Relaxed structures: I41/amd Sn(101) on P63/mmc AgCoO2(0001)

3 cells of Sn(101) on 8 of AgCoO2(0001), with [010] along [11-20]; the film is strained by −0.9% and −2.2% in the plane and +1.7% along its normal. The learned potential PET-MAD placed the film on the substrate, for up to three pairs of terminations. DFT then relaxed up to 6 Å on each side of the interface, with the rest of the substrate held and the rest of the film rigid, and the same atoms of each slab alone.

The interface (Ag32Co32O64Sn30), relaxed in r2SCAN+rVV10:
158
Lattice="-5.7059 0 0 -2.8529 -9.8828 0 0 0 51.2" pbc="T T F"
Ag -7.125 -9.214 6.864
Ag -4.272 -9.214 6.864
Ag -4.272 -4.273 6.864
Ag -1.419 -4.273 6.864
O -5.706 -8.261 8.547
O -2.853 -8.261 8.547
O -5.706 -3.319 8.547
O -2.853 -3.319 8.547
O -7.132 -5.73 8.589
O -4.279 -5.73 8.589
O -4.279 -0.789 8.589
O -1.426 -0.789 8.589
Co -5.707 -9.881 9.544
Co -2.854 -9.881 9.544
Co -7.134 -7.406 9.489
Co -4.281 -7.406 9.489
Co -5.707 -4.94 9.544
Co -2.854 -4.94 9.544
Co -4.281 -2.465 9.489
Co -1.428 -2.465 9.489
O -7.134 -9.04 10.467
O -4.281 -9.04 10.467
O -5.707 -6.601 10.451
O -2.854 -6.601 10.451
O -4.281 -4.099 10.467
O -1.428 -4.099 10.467
O -5.707 -1.66 10.451
O -2.854 -1.66 10.451
Ag -7.132 -9.059 12.56
Ag -4.279 -9.059 12.56
Ag -5.706 -6.589 12.56
Ag -2.853 -6.589 12.56
Ag -4.279 -4.118 12.56
Ag -1.427 -4.118 12.56
Ag -5.706 -1.647 12.56
Ag -2.853 -1.647 12.56
O -7.132 -9.059 14.662
O -4.279 -9.059 14.662
O -5.706 -6.589 14.662
O -2.853 -6.589 14.662
O -4.279 -4.118 14.662
O -1.427 -4.118 14.662
O -5.706 -1.647 14.662
O -2.853 -1.647 14.662
Co -7.132 -7.412 15.62
Co -4.279 -7.412 15.62
Co -5.706 -4.941 15.62
Co -2.853 -4.941 15.62
Co -4.279 -2.471 15.62
Co -1.427 -2.471 15.62
Co -2.853 0 15.62
Co 0 0 15.62
O -5.706 -8.236 16.579
O -2.853 -8.236 16.579
O -7.132 -5.765 16.579
O -4.279 -5.765 16.579
O -5.706 -3.294 16.579
O -2.853 -3.294 16.579
O -4.279 -0.824 16.579
O -1.426 -0.824 16.579
Ag -5.706 -8.236 18.681
Ag -2.853 -8.236 18.681
Ag -7.132 -5.765 18.681
Ag -4.279 -5.765 18.681
Ag -5.706 -3.294 18.681
Ag -2.853 -3.294 18.681
Ag -4.279 -0.824 18.681
Ag -1.426 -0.824 18.681
O -5.706 -8.236 20.783
O -2.853 -8.236 20.783
O -7.132 -5.765 20.783
O -4.279 -5.765 20.783
O -5.706 -3.294 20.783
O -2.853 -3.294 20.783
O -4.279 -0.824 20.783
O -1.426 -0.824 20.783
Co -7.132 -7.412 21.742
Co -4.279 -7.412 21.742
Co -5.706 -4.941 21.742
Co -2.853 -4.941 21.742
Co -4.279 -2.471 21.742
Co -1.427 -2.471 21.742
Co -2.853 0 21.742
Co 0 0 21.742
O -7.132 -9.059 22.7
O -4.279 -9.059 22.7
O -5.706 -6.589 22.7
O -2.853 -6.589 22.7
O -4.279 -4.118 22.7
O -1.427 -4.118 22.7
O -5.706 -1.647 22.7
O -2.853 -1.647 22.7
Ag -7.132 -9.059 24.802
Ag -4.279 -9.059 24.802
Ag -5.706 -6.589 24.802
Ag -2.853 -6.589 24.802
Ag -4.279 -4.118 24.802
Ag -1.427 -4.118 24.802
Ag -5.706 -1.647 24.802
Ag -2.853 -1.647 24.802
O -7.132 -9.053 26.911
O -4.29 -9.063 26.9
O -5.717 -6.575 26.885
O -2.849 -6.569 26.9
O -4.275 -4.113 26.918
O -1.451 -4.11 26.923
O -5.718 -1.641 26.911
O -2.864 -1.621 26.924
Co -4.271 -7.406 27.802
Co -5.703 -9.871 27.874
Co -2.87 -9.864 27.86
Co -7.145 -7.384 27.857
Co -5.732 -4.935 27.861
Co -2.843 -4.933 27.9
Co -4.289 -2.478 27.867
Co -1.44 -2.459 27.883
O -2.865 -8.211 28.802
O -7.113 -5.773 28.833
O -5.717 -3.296 28.813
O -2.867 -3.283 28.832
O -4.302 -0.81 28.841
O -1.433 -0.799 28.825
O -5.699 -8.164 28.853
O -4.331 -5.797 28.851
Sn -5.015 -6.966 30.487
Sn -4.522 -0.939 30.923
Ag -5.794 -3.441 31.017
Ag -1.662 -0.438 31.028
Ag -2.92 -3.247 31.078
Ag -2.539 -8.142 31.152
Sn -1.666 -5.611 32.027
Sn -6.158 -8.873 32.952
Sn -4.457 -4.943 33.093
Sn -1.301 -2.041 33.253
Sn -4.309 -7.46 34.837
Sn -4.451 -0.967 34.836
Sn -1.527 -4.43 34.962
Sn -7.157 -7.201 35.833
Sn -4.373 -3.751 35.809
Sn -1.535 -0.428 35.892
Sn -7.259 -9.406 37.836
Sn -4.406 -6.112 37.836
Sn -1.553 -2.817 37.836
Sn -4.406 -8.996 38.634
Sn -7.259 -5.702 38.634
Sn -4.406 -2.408 38.634
Sn -7.258 -7.935 40.634
Sn -4.406 -4.64 40.634
Sn -1.553 -1.346 40.634
Sn -4.405 -7.511 41.569
Sn -1.552 -4.217 41.569
Sn -4.405 -0.923 41.569
Sn -7.266 -6.642 43.44
Sn -4.413 -3.348 43.44
Sn -1.56 -0.054 43.44
Sn -7.267 -9.484 44.334
Sn -4.414 -6.19 44.334
Sn -1.562 -2.896 44.334

The strained slab of I41/amd Sn(101) alone (Sn30), relaxed in r2SCAN+rVV10:
30
Lattice="-5.7059 0 0 -2.8529 -9.8828 0 0 0 25.6" pbc="T T F"
Sn -4.395 -8.79 6.604
Sn -7.248 -5.498 6.605
Sn -4.395 -2.201 6.605
Sn -7.243 -8.375 7.564
Sn -4.39 -5.08 7.562
Sn -1.538 -1.785 7.564
Sn -4.4 -7.513 9.384
Sn -1.548 -4.219 9.383
Sn -4.4 -0.925 9.385
Sn -7.264 -7.089 10.369
Sn -4.411 -3.795 10.369
Sn -1.558 -0.5 10.37
Sn -7.28 -9.335 12.402
Sn -4.427 -6.04 12.402
Sn -1.574 -2.746 12.402
Sn -4.427 -8.925 13.201
Sn -7.28 -5.631 13.201
Sn -4.427 -2.337 13.201
Sn -7.28 -7.864 15.2
Sn -4.427 -4.569 15.2
Sn -1.574 -1.275 15.2
Sn -4.427 -7.44 16.135
Sn -1.574 -4.146 16.135
Sn -4.427 -0.852 16.135
Sn -4.435 -9.866 18.006
Sn -7.288 -6.571 18.006
Sn -4.435 -3.277 18.006
Sn -7.289 -9.413 18.9
Sn -4.436 -6.119 18.9
Sn -1.583 -2.825 18.9
